Relaxed crystal structures

Sr4Tl2N (I41/amd), relaxed in r2SCAN:
{"group": "I4_1/amd", "origin": 2, "cell": {"a": 5.242, "c": 30.538}, "sites": [["Sr", "8e", 0, 0.25, 0.1255], ["Sr", "8e", 0, 0.25, 0.7924], ["Tl", "8e", 0, 0.25, 0.286], ["N", "4a", 0, 0.75, 0.125]]}

Tl2CuBr4 (P4/mmm), relaxed in r2SCAN:
{"group": "P4/mmm", "cell": {"a": 7.526, "c": 4.303}, "sites": [["Tl", "2e", 0, 0.5, 0.5], ["Cu", "1a", 0, 0, 0], ["Br", "4j", 0.228, 0.228, 0]]}

Tl2TiS4 (Pbca), relaxed in r2SCAN:
{"group": "Pbca", "cell": {"a": 6.446, "b": 22.471, "c": 9.577}, "sites": [["Tl", "8c", 0.0811, 0.1984, 0.0734], ["Tl", "8c", 0.1739, 0.5395, 0.3578], ["Ti", "8c", 0.0288, 0.1282, 0.6774], ["S", "8c", 0.065, 0.1615, 0.431], ["S", "8c", 0.1104, 0.585, 0.0359], ["S", "8c", 0.161, 0.5632, 0.6777], ["S", "8c", 0.2356, 0.6995, 0.7772]]}

LaMg4Tl2 (P42/mnm), relaxed in r2SCAN:
{"group": "P4_2/mnm", "cell": {"a": 8.746, "c": 4.656}, "sites": [["La", "2a", 0, 0, 0], ["Mg", "8i", 0.158, 0.5933, 0], ["Tl", "4f", 0.2908, 0.2908, 0]]}

LaMg4Tl2 (Pnnm), no spin, relaxed in r2SCAN:
{"group": "Pnnm", "cell": {"a": 9.127, "b": 8.042, "c": 4.809}, "sites": [["La", "2a", 0, 0, 0], ["Mg", "4g", 0.1555, 0.5744, 0], ["Mg", "4g", 0.6121, 0.1569, 0], ["Tl", "4g", 0.3122, 0.2635, 0]]}

Au4Tl2Si (C2/m), relaxed in r2SCAN:
{"group": "C2/m", "cell": {"a": 11.943, "b": 6.423, "c": 8.799, "beta": 110.63}, "sites": [["Au", "4i", 0.0554, 0, 0.3832], ["Au", "4i", 0.0941, 0, 0.9398], ["Au", "8j", 0.1713, 0.2189, 0.6891], ["Tl", "4i", 0.3625, 0, 0.0115], ["Tl", "4i", 0.3945, 0, 0.6166], ["Si", "4i", 0.1879, 0, 0.2292]]}

BaPd4Tl2 (I4/mcm), relaxed in r2SCAN:
{"group": "I4/mcm", "cell": {"a": 8.38, "c": 8.615}, "sites": [["Ba", "4a", 0, 0, 0.25], ["Pd", "16l", 0.1433, 0.6433, 0.1647], ["Tl", "8h", 0.3461, 0.8461, 0]]}

Au4Tl2Sb (P-1), relaxed in r2SCAN:
{"group": "P-1", "cell": {"a": 6.865, "b": 6.874, "c": 8.392, "alpha": 78.3, "beta": 77.35, "gamma": 63.59}, "sites": [["Au", "2i", 0.0259, 0.1343, 0.0965], ["Au", "2i", 0.0602, 0.5068, 0.1573], ["Au", "2i", 0.0857, 0.7704, 0.5798], ["Au", "2i", 0.3553, 0.4788, 0.8321], ["Tl", "2i", 0.3022, 0.273, 0.5437], ["Tl", "2i", 0.4639, 0.858, 0.8629], ["Sb", "2i", 0.2175, 0.741, 0.2604]]}

BaTl2Pb4 (C2/m), relaxed in r2SCAN:
{"group": "C2/m", "cell": {"a": 10.257, "b": 8.47, "c": 6.499, "beta": 123.51}, "sites": [["Ba", "2a", 0, 0, 0], ["Tl", "4i", 0.4699, 0, 0.2198], ["Pb", "8j", 0.1898, 0.1906, 0.6729]]}

AcMg4Tl2 (P42/mnm), relaxed in r2SCAN:
{"group": "P4_2/mnm", "cell": {"a": 8.88, "c": 4.7}, "sites": [["Ac", "2a", 0, 0, 0], ["Mg", "8i", 0.158, 0.5901, 0], ["Tl", "4f", 0.2861, 0.2861, 0]]}

Cs4Tl2O (R-3m), relaxed in r2SCAN:
{"group": "R-3m", "cell": {"a": 12.147, "c": 20.466}, "sites": [["Cs", "18h", 0.1024, 0.8976, 0.9141], ["Cs", "18h", 0.1102, 0.8898, 0.2576], ["Tl", "18h", 0.0885, 0.9115, 0.564], ["O", "3a", 0, 0, 0], ["O", "6c", 0, 0, 0.1788]]}

BaMg4Tl2 (P42/mnm), relaxed in r2SCAN:
{"group": "P4_2/mnm", "cell": {"a": 8.968, "c": 4.813}, "sites": [["Ba", "2a", 0, 0, 0], ["Mg", "8i", 0.1542, 0.5903, 0], ["Tl", "4f", 0.282, 0.282, 0]]}

BaMg4Pb2 (P42/mnm), no spin, relaxed in r2SCAN:
{"group": "P4_2/mnm", "cell": {"a": 9.189, "c": 4.723}, "sites": [["Ba", "2a", 0, 0, 0], ["Mg", "8i", 0.1543, 0.5864, 0], ["Pb", "4f", 0.2827, 0.2827, 0]]}

SrMg4Tl2 (P42/mnm), relaxed in r2SCAN:
{"group": "P4_2/mnm", "cell": {"a": 8.786, "c": 4.768}, "sites": [["Sr", "2a", 0, 0, 0], ["Mg", "8i", 0.1542, 0.5939, 0], ["Tl", "4f", 0.2839, 0.2839, 0]]}
